Relaxed structures from a DFT study of ZrCp(NMe2)3 adsorbed on bare Ir(111)

They can include metastable forms and reference structures, such as a clean host or a free molecule. Learned potentials proposed many of the starting structures, and made any amorphous part.

A slab (C11H23Ir64N3Zr), relaxed in r2SCAN+rVV10 with the first 32 atoms held:
102
Lattice="10.8437 0 0 -5.4218 9.3909 0 0 0 31" pbc="T T F"
Ir 0 1.565 5
Ir 2.711 1.565 5
Ir 5.422 1.565 5
Ir 8.133 1.565 5
Ir -1.355 3.913 5
Ir 1.355 3.913 5
Ir 4.066 3.913 5
Ir 6.777 3.913 5
Ir -2.711 6.261 5
Ir 0 6.261 5
Ir 2.711 6.261 5
Ir 5.422 6.261 5
Ir -4.066 8.608 5
Ir -1.355 8.608 5
Ir 1.355 8.608 5
Ir 4.066 8.608 5
Ir 1.355 0.783 7.213
Ir 4.066 0.783 7.213
Ir 6.777 0.783 7.213
Ir 9.488 0.783 7.213
Ir 0 3.13 7.213
Ir 2.711 3.13 7.213
Ir 5.422 3.13 7.213
Ir 8.133 3.13 7.213
Ir -1.355 5.478 7.213
Ir 1.355 5.478 7.213
Ir 4.066 5.478 7.213
Ir 6.777 5.478 7.213
Ir -2.711 7.826 7.213
Ir 0 7.826 7.213
Ir 2.711 7.826 7.213
Ir 5.422 7.826 7.213
Ir 0.005 -0.001 9.372
Ir 1.37 2.339 9.371
Ir 4.088 2.32 9.405
Ir 6.766 2.324 9.405
Ir 9.485 2.338 9.374
Ir -2.702 4.69 9.372
Ir 0.006 4.703 9.373
Ir 2.714 4.691 9.371
Ir 5.428 4.682 9.372
Ir -4.051 7.045 9.372
Ir 4.063 7.045 9.371
Ir -1.34 7.065 9.405
Ir 1.347 7.067 9.407
Ir -2.677 9.386 9.405
Ir 2.686 9.385 9.408
Ir 0.004 9.388 9.541
Ir 0.001 1.576 11.546
Ir 2.678 1.584 11.547
Ir 8.167 1.584 11.55
Ir -1.343 3.906 11.55
Ir 1.347 3.907 11.545
Ir 4.063 3.935 11.525
Ir 6.791 3.934 11.529
Ir -2.722 6.24 11.53
Ir 0.001 6.222 11.548
Ir 2.732 6.236 11.524
Ir 5.429 6.257 11.541
Ir -4.086 8.601 11.526
Ir 4.099 8.603 11.525
Ir 5.428 1.624 11.823
Ir -1.402 8.575 11.831
Ir 1.42 8.572 11.804
H 4.164 3.869 13.728
H -3.975 8.539 13.75
H -2.758 6.414 13.844
H 2.737 6.385 13.764
H 3.967 8.505 13.79
N 5.391 2.151 13.939
H 6.609 3.885 13.852
N -1.873 8.337 13.948
N 1.859 8.31 13.921
H 8.534 0.622 14.127
H 3.283 2.387 14.122
H 1.003 6.374 14.105
H 2.288 0.651 14.154
H 7.487 2.396 14.209
H -1.033 6.4 14.219
Zr 5.426 0 14.332
C 4.208 2.926 14.318
C 1.929 6.903 14.325
C 3.111 8.945 14.343
C -3.135 8.969 14.339
C 6.552 2.922 14.398
C -1.959 6.944 14.399
H 4.256 3.228 15.369
H 2.171 6.807 15.388
H -3.361 8.763 15.391
H 3.296 8.778 15.409
H 6.454 3.152 15.466
H -2.22 6.911 15.464
C 6.462 0.728 16.689
C 5.098 1.096 16.731
H 7.31 1.396 16.695
C -0.212 8.208 16.72
C 1.097 8.715 16.721
C -1.097 9.315 16.744
H 4.714 2.099 16.8
H -0.481 7.164 16.761
H 1.996 8.127 16.77
H -2.17 9.275 16.825

A slab (C11H23Ir64N3Zr), relaxed in r2SCAN+rVV10 with the first 32 atoms held:
102
Lattice="10.8437 0 0 -5.4218 9.3909 0 0 0 31" pbc="T T F"
Ir 0 1.565 5
Ir 2.711 1.565 5
Ir 5.422 1.565 5
Ir 8.133 1.565 5
Ir -1.355 3.913 5
Ir 1.355 3.913 5
Ir 4.066 3.913 5
Ir 6.777 3.913 5
Ir -2.711 6.261 5
Ir 0 6.261 5
Ir 2.711 6.261 5
Ir 5.422 6.261 5
Ir -4.066 8.608 5
Ir -1.355 8.608 5
Ir 1.355 8.608 5
Ir 4.066 8.608 5
Ir 1.355 0.783 7.213
Ir 4.066 0.783 7.213
Ir 6.777 0.783 7.213
Ir 9.488 0.783 7.213
Ir 0 3.13 7.213
Ir 2.711 3.13 7.213
Ir 5.422 3.13 7.213
Ir 8.133 3.13 7.213
Ir -1.355 5.478 7.213
Ir 1.355 5.478 7.213
Ir 4.066 5.478 7.213
Ir 6.777 5.478 7.213
Ir -2.711 7.826 7.213
Ir 0 7.826 7.213
Ir 2.711 7.826 7.213
Ir 5.422 7.826 7.213
Ir 2.724 0.001 9.374
Ir 6.783 2.346 9.367
Ir -1.343 2.353 9.373
Ir 1.361 2.364 9.389
Ir 4.066 2.357 9.373
Ir -2.692 4.691 9.376
Ir 5.414 4.693 9.373
Ir -1.335 7.03 9.391
Ir 4.056 7.031 9.39
Ir 6.782 7.032 9.373
Ir -5.419 9.389 9.371
Ir 0.013 9.377 9.375
Ir 2.713 9.378 9.373
Ir 0.031 4.708 9.473
Ir 2.692 4.708 9.475
Ir 1.361 7.011 9.472
Ir -0.01 1.543 11.525
Ir 2.726 1.542 11.525
Ir 5.44 1.571 11.543
Ir 8.124 1.571 11.549
Ir 6.782 3.896 11.547
Ir -2.734 6.256 11.526
Ir 5.448 6.257 11.529
Ir -4.064 8.606 11.542
Ir -1.365 8.628 11.524
Ir 4.079 8.626 11.526
Ir -1.381 3.893 11.555
Ir 4.105 3.895 11.554
Ir 1.363 8.64 11.551
Ir 1.361 3.853 11.812
Ir -0.051 6.287 11.835
Ir 2.765 6.284 11.838
H 2.621 1.619 13.733
H -1.359 8.504 13.733
H 0.16 1.604 13.819
H 5.321 6.35 13.808
H -2.603 6.383 13.845
H 4.085 8.482 13.784
N 1.384 3.334 13.93
N -0.492 6.576 13.941
N 3.214 6.553 13.955
H 3.492 3.11 14.111
H 0.366 8.514 14.125
H -0.714 3.097 14.172
H -1.748 4.878 14.189
H 4.473 4.854 14.212
H 2.367 8.493 14.198
C 2.571 2.566 14.315
C -0.567 7.989 14.322
C 0.216 2.565 14.371
Zr 1.354 5.478 14.351
C -1.741 5.949 14.39
C 4.471 5.929 14.383
C 3.3 7.958 14.369
H 0.293 2.325 15.437
H 2.531 2.276 15.369
H 4.659 6.149 15.44
H 3.592 8.024 15.422
H -0.849 8.1 15.374
H -1.898 6.135 15.459
C 1.507 4.246 16.733
H -0.715 4.318 16.663
C 0.23 4.839 16.681
C 0.414 6.236 16.732
H 1.707 3.19 16.785
H 3.539 5.111 16.829
C 2.474 5.262 16.758
C 1.791 6.506 16.759
H -0.369 6.971 16.786
H 2.236 7.484 16.836

A slab (C11H23Ir64N3Zr), relaxed in r2SCAN+rVV10 with the first 32 atoms held:
102
Lattice="10.8437 0 0 -5.4218 9.3909 0 0 0 31" pbc="T T F"
Ir 0 1.565 5
Ir 2.711 1.565 5
Ir 5.422 1.565 5
Ir 8.133 1.565 5
Ir -1.355 3.913 5
Ir 1.355 3.913 5
Ir 4.066 3.913 5
Ir 6.777 3.913 5
Ir -2.711 6.261 5
Ir 0 6.261 5
Ir 2.711 6.261 5
Ir 5.422 6.261 5
Ir -4.066 8.608 5
Ir -1.355 8.608 5
Ir 1.355 8.608 5
Ir 4.066 8.608 5
Ir 1.355 0.783 7.213
Ir 4.066 0.783 7.213
Ir 6.777 0.783 7.213
Ir 9.488 0.783 7.213
Ir 0 3.13 7.213
Ir 2.711 3.13 7.213
Ir 5.422 3.13 7.213
Ir 8.133 3.13 7.213
Ir -1.355 5.478 7.213
Ir 1.355 5.478 7.213
Ir 4.066 5.478 7.213
Ir 6.777 5.478 7.213
Ir -2.711 7.826 7.213
Ir 0 7.826 7.213
Ir 2.711 7.826 7.213
Ir 5.422 7.826 7.213
Ir -1.351 2.341 9.383
Ir 1.365 2.344 9.384
Ir 6.781 2.347 9.382
Ir 4.073 2.377 9.423
Ir -2.712 4.708 9.399
Ir 0.005 4.696 9.384
Ir 2.733 4.691 9.403
Ir 5.429 4.693 9.397
Ir -4.065 7.041 9.4
Ir -1.38 7.026 9.423
Ir 1.363 7.039 9.383
Ir 4.073 7.036 9.4
Ir -2.708 9.384 9.384
Ir 0.005 9.388 9.384
Ir 2.741 9.37 9.419
Ir 5.418 9.372 9.409
Ir 0.001 1.578 11.543
Ir -1.335 3.901 11.541
Ir 6.795 3.881 11.539
Ir 2.679 6.263 11.547
Ir -1.346 8.62 11.55
Ir 1.334 8.608 11.547
Ir 5.433 1.545 11.553
Ir 2.706 1.564 11.559
Ir 8.138 1.573 11.556
Ir 1.349 3.9 11.553
Ir 0.008 6.253 11.558
Ir 5.423 6.253 11.613
Ir -4.04 8.632 11.561
Ir 4.092 3.934 11.713
Ir -2.738 6.265 11.709
Ir 4.086 8.576 11.698
N 4.278 4.186 13.886
N -3.022 6.207 13.876
N 4.176 8.335 13.863
H 2.176 9.053 13.939
H 9.703 1.056 14.04
H 4.578 2.086 13.989
H -1.376 4.868 13.954
H 0.417 0.229 14.121
H 2.381 3.262 14.11
H 7.886 4.091 14.052
H 2.335 7.3 14.077
H -1.252 7.352 14.112
H 6.053 3.04 14.16
H 2.352 5.024 14.215
Zr 5.426 6.306 14.21
H -2.748 8.285 14.202
C 10.213 0.162 14.424
C 4.993 3.01 14.418
C -2.391 4.969 14.369
C 2.793 8.249 14.37
C 2.931 4.137 14.483
C -2.287 7.334 14.479
H 10.153 0.184 15.515
H 4.878 2.942 15.503
H -2.295 4.962 15.457
H 2.745 8.346 15.457
H 3 4.051 15.572
H -2.259 7.245 15.57
C 6.12 7.411 16.541
H -4.11 8.298 16.521
C 5.456 5.227 16.648
C 4.294 6.039 16.625
C 6.572 6.076 16.614
C 4.716 7.375 16.601
H 3.27 5.711 16.696
H -3.248 5.764 16.698
H 4.073 8.231 16.667
H 5.491 4.158 16.757

A slab (C11H23Ir64N3Zr), relaxed in r2SCAN+rVV10 with the first 32 atoms held:
102
Lattice="10.8437 0 0 -5.4218 9.3909 0 0 0 31" pbc="T T F"
Ir 0 1.565 5
Ir 2.711 1.565 5
Ir 5.422 1.565 5
Ir 8.133 1.565 5
Ir -1.355 3.913 5
Ir 1.355 3.913 5
Ir 4.066 3.913 5
Ir 6.777 3.913 5
Ir -2.711 6.261 5
Ir 0 6.261 5
Ir 2.711 6.261 5
Ir 5.422 6.261 5
Ir -4.066 8.608 5
Ir -1.355 8.608 5
Ir 1.355 8.608 5
Ir 4.066 8.608 5
Ir 1.355 0.783 7.213
Ir 4.066 0.783 7.213
Ir 6.777 0.783 7.213
Ir 9.488 0.783 7.213
Ir 0 3.13 7.213
Ir 2.711 3.13 7.213
Ir 5.422 3.13 7.213
Ir 8.133 3.13 7.213
Ir -1.355 5.478 7.213
Ir 1.355 5.478 7.213
Ir 4.066 5.478 7.213
Ir 6.777 5.478 7.213
Ir -2.711 7.826 7.213
Ir 0 7.826 7.213
Ir 2.711 7.826 7.213
Ir 5.422 7.826 7.213
Ir 2.724 0.012 9.383
Ir 5.425 0.025 9.409
Ir 4.083 2.348 9.422
Ir 6.77 2.349 9.397
Ir -1.347 2.351 9.374
Ir 1.377 2.363 9.403
Ir 0.031 4.685 9.406
Ir 5.409 4.686 9.383
Ir 8.132 4.688 9.384
Ir -1.345 7.039 9.381
Ir 1.371 7.018 9.399
Ir 4.06 7.02 9.397
Ir 6.772 7.029 9.379
Ir -5.412 9.385 9.369
Ir 2.712 9.384 9.366
Ir 2.716 4.686 9.49
Ir -0.007 1.545 11.524
Ir 8.162 1.551 11.532
Ir -1.394 3.904 11.538
Ir -0.032 6.274 11.548
Ir -4.063 8.6 11.548
Ir -1.378 8.585 11.545
Ir 1.364 8.604 11.514
Ir 4.081 8.627 11.521
Ir 2.713 1.534 11.563
Ir 6.772 3.929 11.561
Ir -2.712 6.258 11.559
Ir 5.457 6.253 11.554
Ir 5.438 1.541 11.75
Ir 4.115 3.894 11.678
Ir 1.28 3.878 11.772
Ir 2.715 6.329 11.759
N 5.721 1.241 13.678
H 7.833 1.202 13.724
H 3.941 8.542 13.81
H -0.013 1.777 13.931
N 0.967 3.655 13.916
N 2.823 6.743 13.89
Zr 2.949 4.577 14.011
H 4.917 7.079 14.025
H 1.556 8.413 14.037
H -0.765 8.836 14.004
H 1.743 1.685 14.104
H -1.13 3.817 14.13
H -0.296 5.359 14.091
H 0.725 6.876 14.177
C 6.955 1.617 14.295
H 7.117 2.705 14.266
C 3.974 7.548 14.304
C 4.785 0.458 14.438
H 3.788 0.908 14.396
C 0.867 2.269 14.387
C 1.639 7.397 14.449
C -0.215 4.339 14.457
H 5.386 2.939 15.142
H 7.021 1.258 15.33
H 3.946 7.723 15.386
H 5.1 0.365 15.484
H 0.737 2.255 15.477
H 1.721 7.467 15.542
C 4.627 3.53 15.612
H -0.185 4.331 15.555
H 5.532 5.555 15.615
C 4.694 4.919 15.855
H 3.028 2.046 16.035
C 3.373 3.066 16.062
C 3.477 5.311 16.457
C 2.656 4.17 16.574
H 3.214 6.305 16.782
H 1.664 4.146 17.001

A slab (C11H23Ir64N3Zr), relaxed in rev-vdW-DF2 with the first 32 atoms held:
102
Lattice="10.9141 0 0 -5.4571 9.4519 0 0 0 31.2015" pbc="T T F"
Ir 0 1.575 5.032
Ir 2.729 1.575 5.032
Ir 5.457 1.575 5.032
Ir 8.186 1.575 5.032
Ir -1.364 3.938 5.032
Ir 1.364 3.938 5.032
Ir 4.092 3.938 5.032
Ir 6.821 3.938 5.032
Ir -2.729 6.302 5.032
Ir 0 6.302 5.032
Ir 2.729 6.302 5.032
Ir 5.457 6.302 5.032
Ir -4.092 8.664 5.032
Ir -1.364 8.664 5.032
Ir 1.364 8.664 5.032
Ir 4.092 8.664 5.032
Ir 1.364 0.788 7.26
Ir 4.092 0.788 7.26
Ir 6.821 0.788 7.26
Ir 9.55 0.788 7.26
Ir 0 3.15 7.26
Ir 2.729 3.15 7.26
Ir 5.457 3.15 7.26
Ir 8.186 3.15 7.26
Ir -1.364 5.514 7.26
Ir 1.364 5.514 7.26
Ir 4.092 5.514 7.26
Ir 6.821 5.514 7.26
Ir -2.729 7.877 7.26
Ir 0 7.877 7.26
Ir 2.729 7.877 7.26
Ir 5.457 7.877 7.26
Ir 0.004 0 9.433
Ir 1.378 2.354 9.435
Ir 9.547 2.353 9.436
Ir -2.72 4.721 9.432
Ir 0.006 4.733 9.434
Ir 2.73 4.723 9.431
Ir 5.462 4.715 9.431
Ir -4.08 7.091 9.432
Ir 4.088 7.092 9.431
Ir 4.114 2.336 9.469
Ir 6.81 2.338 9.467
Ir -1.349 7.111 9.463
Ir 1.356 7.114 9.466
Ir -2.695 9.445 9.47
Ir 2.702 9.445 9.471
Ir 0.003 9.448 9.607
Ir 0.001 1.585 11.625
Ir 2.694 1.592 11.628
Ir 8.22 1.59 11.626
Ir -1.352 3.932 11.623
Ir 1.355 3.933 11.621
Ir 4.086 3.965 11.597
Ir 6.834 3.963 11.599
Ir -2.742 6.283 11.599
Ir 0.002 6.266 11.62
Ir 2.748 6.28 11.598
Ir 5.461 6.301 11.617
Ir -4.116 8.658 11.602
Ir 4.123 8.66 11.602
Ir 5.46 1.637 11.879
Ir -1.414 8.636 11.908
Ir 1.425 8.633 11.907
H 4.213 3.882 13.848
H -2.727 6.416 13.826
H 2.729 6.411 13.82
H 6.686 3.884 13.862
H -3.977 8.544 13.931
H 3.977 8.532 13.945
N 5.45 2.154 14.015
N 1.859 8.344 14.04
N -1.859 8.352 14.044
H 3.335 2.374 14.199
H 7.563 2.379 14.226
H 0.996 6.395 14.232
H 2.334 0.606 14.302
H 8.579 0.597 14.299
H -0.999 6.404 14.258
Zr 5.458 -0.001 14.43
C 4.262 2.92 14.418
C 6.632 2.923 14.433
C -1.941 6.937 14.433
C 1.936 6.927 14.422
C -3.114 8.977 14.491
C 3.111 8.97 14.496
H 4.298 3.186 15.489
H 6.579 3.187 15.504
H -2.249 6.838 15.488
H 2.232 6.817 15.479
H -3.279 8.773 15.565
H 3.266 8.774 15.572
C 4.314 0.421 16.814
C 6.605 0.52 16.792
H 7.62 0.911 16.805
C 5.423 1.29 16.818
C -0.643 8.542 16.84
C 0.765 8.606 16.832
H 3.271 0.724 16.851
H 5.376 2.371 16.871
H -1.231 7.635 16.923
H 1.434 7.756 16.909

A slab (C11H23Ir64N3Zr), relaxed in vdW-DF2 with the first 32 atoms held:
102
Lattice="11.2731 0 0 -5.6365 9.7628 0 0 0 32.2276" pbc="T T F"
Ir 0 1.627 5.198
Ir 2.818 1.627 5.198
Ir 5.637 1.627 5.198
Ir 8.455 1.627 5.198
Ir -1.409 4.068 5.198
Ir 1.409 4.068 5.198
Ir 4.227 4.068 5.198
Ir 7.045 4.068 5.198
Ir -2.818 6.509 5.198
Ir 0 6.509 5.198
Ir 2.818 6.509 5.198
Ir 5.637 6.509 5.198
Ir -4.227 8.949 5.198
Ir -1.409 8.949 5.198
Ir 1.409 8.949 5.198
Ir 4.227 8.949 5.198
Ir 1.409 0.814 7.499
Ir 4.227 0.814 7.499
Ir 7.045 0.814 7.499
Ir 9.864 0.814 7.499
Ir 0 3.254 7.499
Ir 2.818 3.254 7.499
Ir 5.637 3.254 7.499
Ir 8.455 3.254 7.499
Ir -1.409 5.695 7.499
Ir 1.409 5.695 7.499
Ir 4.227 5.695 7.499
Ir 7.045 5.695 7.499
Ir -2.818 8.136 7.499
Ir 0 8.136 7.499
Ir 2.818 8.136 7.499
Ir 5.637 8.136 7.499
Ir 0.001 0.002 9.736
Ir 1.422 2.432 9.741
Ir 9.854 2.43 9.741
Ir -2.812 4.877 9.738
Ir 0.003 4.894 9.741
Ir 2.817 4.879 9.735
Ir 5.64 4.864 9.733
Ir -4.211 7.328 9.733
Ir 4.216 7.329 9.731
Ir 2.855 0.001 9.771
Ir 4.245 2.406 9.773
Ir 7.026 2.408 9.777
Ir -1.392 7.351 9.771
Ir 1.39 7.357 9.781
Ir 2.776 9.759 9.784
Ir 5.627 -0.001 10.004
Ir -0.002 1.638 12.003
Ir 2.78 1.647 12.003
Ir 8.49 1.65 12.006
Ir -1.399 4.062 12.006
Ir 1.398 4.063 12.002
Ir 4.227 4.094 11.967
Ir 7.053 4.094 11.977
Ir -2.835 6.493 11.976
Ir -0.005 6.467 12.003
Ir 2.846 6.482 11.967
Ir 5.641 6.507 11.992
Ir -4.247 8.937 11.969
Ir 4.265 8.94 11.971
Ir 1.47 8.914 12.336
Ir 5.642 1.677 12.381
Ir -1.445 8.922 12.416
H 4.329 3.914 14.445
H -2.825 6.725 14.543
H 2.744 6.705 14.46
H -4.062 8.902 14.462
H 4.001 8.862 14.492
N 5.588 2.194 14.605
H 6.823 3.94 14.559
N -1.941 8.671 14.623
N 1.873 8.656 14.574
H 1.006 6.704 14.748
H 2.434 0.632 14.839
H 8.776 0.607 14.792
H 3.462 2.417 14.778
H 7.701 2.445 14.875
H -1.096 6.716 14.884
C 4.373 2.968 15.001
C 1.932 7.221 14.991
C -3.223 9.324 15.031
C 3.145 9.305 15.018
Zr -0.026 9.757 14.99
C 6.773 2.975 15.079
C -2.024 7.249 15.079
H 4.402 3.213 16.067
H 2.126 7.134 16.064
H -3.418 9.143 16.092
H 3.298 9.161 16.092
H 6.689 3.17 16.154
H -2.252 7.215 16.15
C 6.67 0.712 17.471
C 5.3 1.096 17.502
H 7.522 1.374 17.492
H -0.527 7.524 17.535
C -0.244 8.563 17.488
C 1.079 9.06 17.5
C -1.125 9.684 17.505
H 4.924 2.101 17.579
H 1.972 8.463 17.555
H -2.198 9.65 17.588

A slab (C11H23Ir64N3Zr), relaxed in rev-vdW-DF2 with the first 32 atoms held:
102
Lattice="10.9141 0 0 -5.4571 9.4519 0 0 0 31.2015" pbc="T T F"
Ir 0 1.575 5.032
Ir 2.729 1.575 5.032
Ir 5.457 1.575 5.032
Ir 8.186 1.575 5.032
Ir -1.364 3.938 5.032
Ir 1.364 3.938 5.032
Ir 4.092 3.938 5.032
Ir 6.821 3.938 5.032
Ir -2.729 6.302 5.032
Ir 0 6.302 5.032
Ir 2.729 6.302 5.032
Ir 5.457 6.302 5.032
Ir -4.092 8.664 5.032
Ir -1.364 8.664 5.032
Ir 1.364 8.664 5.032
Ir 4.092 8.664 5.032
Ir 1.364 0.788 7.26
Ir 4.092 0.788 7.26
Ir 6.821 0.788 7.26
Ir 9.55 0.788 7.26
Ir 0 3.15 7.26
Ir 2.729 3.15 7.26
Ir 5.457 3.15 7.26
Ir 8.186 3.15 7.26
Ir -1.364 5.514 7.26
Ir 1.364 5.514 7.26
Ir 4.092 5.514 7.26
Ir 6.821 5.514 7.26
Ir -2.729 7.877 7.26
Ir 0 7.877 7.26
Ir 2.729 7.877 7.26
Ir 5.457 7.877 7.26
Ir 2.74 0.012 9.444
Ir -1.358 2.367 9.433
Ir 5.443 4.717 9.446
Ir 8.183 4.72 9.444
Ir -1.354 7.085 9.441
Ir 6.816 7.076 9.44
Ir -5.448 9.446 9.429
Ir 2.728 9.446 9.425
Ir 5.459 0.025 9.47
Ir 1.385 2.38 9.466
Ir 4.109 2.364 9.486
Ir 6.811 2.363 9.46
Ir 0.03 4.716 9.468
Ir 1.38 7.064 9.461
Ir 4.085 7.066 9.459
Ir 2.731 4.718 9.553
Ir 2.729 1.546 11.64
Ir -0.01 1.554 11.597
Ir 8.214 1.561 11.604
Ir -1.405 3.929 11.612
Ir 6.816 3.954 11.637
Ir -2.73 6.299 11.635
Ir -0.032 6.314 11.624
Ir 5.49 6.294 11.631
Ir -1.387 8.64 11.62
Ir -4.091 8.657 11.624
Ir 1.373 8.661 11.588
Ir 4.107 8.685 11.593
Ir 5.473 1.553 11.83
Ir 4.139 3.921 11.756
Ir 2.733 6.371 11.836
Ir 1.287 3.904 11.85
N 5.744 1.246 13.77
H 7.862 1.199 13.835
H 3.968 8.592 13.901
H -0.024 1.797 14.016
N 0.966 3.68 14.011
N 2.84 6.788 13.984
Zr 2.952 4.614 14.098
H 4.946 7.116 14.117
H 1.563 8.463 14.098
H -0.787 8.892 14.058
H 1.743 1.699 14.191
H -1.142 3.858 14.214
H -0.287 5.403 14.189
H 0.733 6.914 14.28
C 6.978 1.622 14.401
H 7.147 2.717 14.367
C 3.998 7.592 14.4
C 4.802 0.45 14.518
H 3.798 0.905 14.485
C 0.862 2.288 14.479
C 1.652 7.449 14.537
C -0.216 4.373 14.552
H 5.423 3.001 15.219
H 7.029 1.266 15.447
H 3.971 7.769 15.491
H 5.121 0.333 15.569
H 0.73 2.269 15.578
H 1.739 7.545 15.637
C 4.646 3.578 15.692
H -0.192 4.358 15.659
H 5.531 5.623 15.725
C 4.693 4.969 15.954
H 3.06 2.058 16.096
C 3.393 3.089 16.135
C 3.463 5.339 16.555
C 2.656 4.181 16.657
H 3.183 6.333 16.892
H 1.656 4.138 17.083

A slab (C11H23Ir64N3Zr), relaxed in vdW-DF2 with the first 32 atoms held:
102
Lattice="11.2731 0 0 -5.6365 9.7628 0 0 0 32.2276" pbc="T T F"
Ir 0 1.627 5.198
Ir 2.818 1.627 5.198
Ir 5.637 1.627 5.198
Ir 8.455 1.627 5.198
Ir -1.409 4.068 5.198
Ir 1.409 4.068 5.198
Ir 4.227 4.068 5.198
Ir 7.045 4.068 5.198
Ir -2.818 6.509 5.198
Ir 0 6.509 5.198
Ir 2.818 6.509 5.198
Ir 5.637 6.509 5.198
Ir -4.227 8.949 5.198
Ir -1.409 8.949 5.198
Ir 1.409 8.949 5.198
Ir 4.227 8.949 5.198
Ir 1.409 0.814 7.499
Ir 4.227 0.814 7.499
Ir 7.045 0.814 7.499
Ir 9.864 0.814 7.499
Ir 0 3.254 7.499
Ir 2.818 3.254 7.499
Ir 5.637 3.254 7.499
Ir 8.455 3.254 7.499
Ir -1.409 5.695 7.499
Ir 1.409 5.695 7.499
Ir 4.227 5.695 7.499
Ir 7.045 5.695 7.499
Ir -2.818 8.136 7.499
Ir 0 8.136 7.499
Ir 2.818 8.136 7.499
Ir 5.637 8.136 7.499
Ir 2.831 0.017 9.743
Ir -1.406 2.45 9.732
Ir -1.398 7.316 9.743
Ir 7.035 7.307 9.743
Ir -5.628 9.761 9.728
Ir 2.81 9.761 9.725
Ir 5.635 0.037 9.78
Ir 4.241 2.445 9.79
Ir 7.022 2.441 9.768
Ir 1.435 2.464 9.772
Ir 0.039 4.868 9.786
Ir 5.616 4.869 9.754
Ir 8.448 4.872 9.751
Ir 1.421 7.297 9.769
Ir 4.214 7.294 9.77
Ir 2.82 4.875 9.89
Ir -0.018 1.609 11.972
Ir 2.815 1.587 12.007
Ir 8.478 1.624 11.976
Ir -1.448 4.058 11.994
Ir 7.039 4.076 12.024
Ir -2.825 6.503 12.016
Ir -0.042 6.522 12
Ir 5.671 6.507 12.012
Ir -4.232 8.943 11.998
Ir -1.442 8.916 11.985
Ir 1.421 8.961 11.957
Ir 4.247 8.986 11.957
Ir 4.288 4.05 12.175
Ir 1.334 4.028 12.29
Ir 2.817 6.611 12.254
Ir 5.634 1.591 12.367
N 5.808 1.271 14.349
N 2.893 7.007 14.497
H 3.854 8.917 14.517
N 1.137 3.785 14.559
Zr 3.134 4.809 14.553
H 4.959 7.545 14.643
H 0.261 1.835 14.664
H 2.024 1.84 14.695
H 1.474 8.562 14.744
H -0.671 9.088 14.675
H 7.5 2.475 14.751
H -0.251 5.409 14.764
H 0.772 6.96 14.771
H 3.852 0.659 14.872
H 7.82 0.755 14.895
H -0.966 3.815 14.928
C 4.887 0.359 15.043
C 1.141 2.37 15.044
C 3.987 7.918 14.951
C 7.064 1.529 15.075
C 1.632 7.539 15.086
C -0.079 4.416 15.161
H 5.952 3.63 15.492
C 5.113 4.008 16.039
H 3.958 8.017 16.042
H 5.091 0.357 16.12
H 1.112 2.354 16.141
H 6.872 1.572 16.154
H 1.697 7.54 16.183
H 0.031 4.467 16.254
H 5.655 6.148 16.266
H 3.801 2.222 16.353
C 4.947 5.355 16.445
C 3.971 3.275 16.477
C 3.103 4.18 17.15
C 3.705 5.463 17.129
H 2.159 3.933 17.612
H 3.292 6.359 17.567
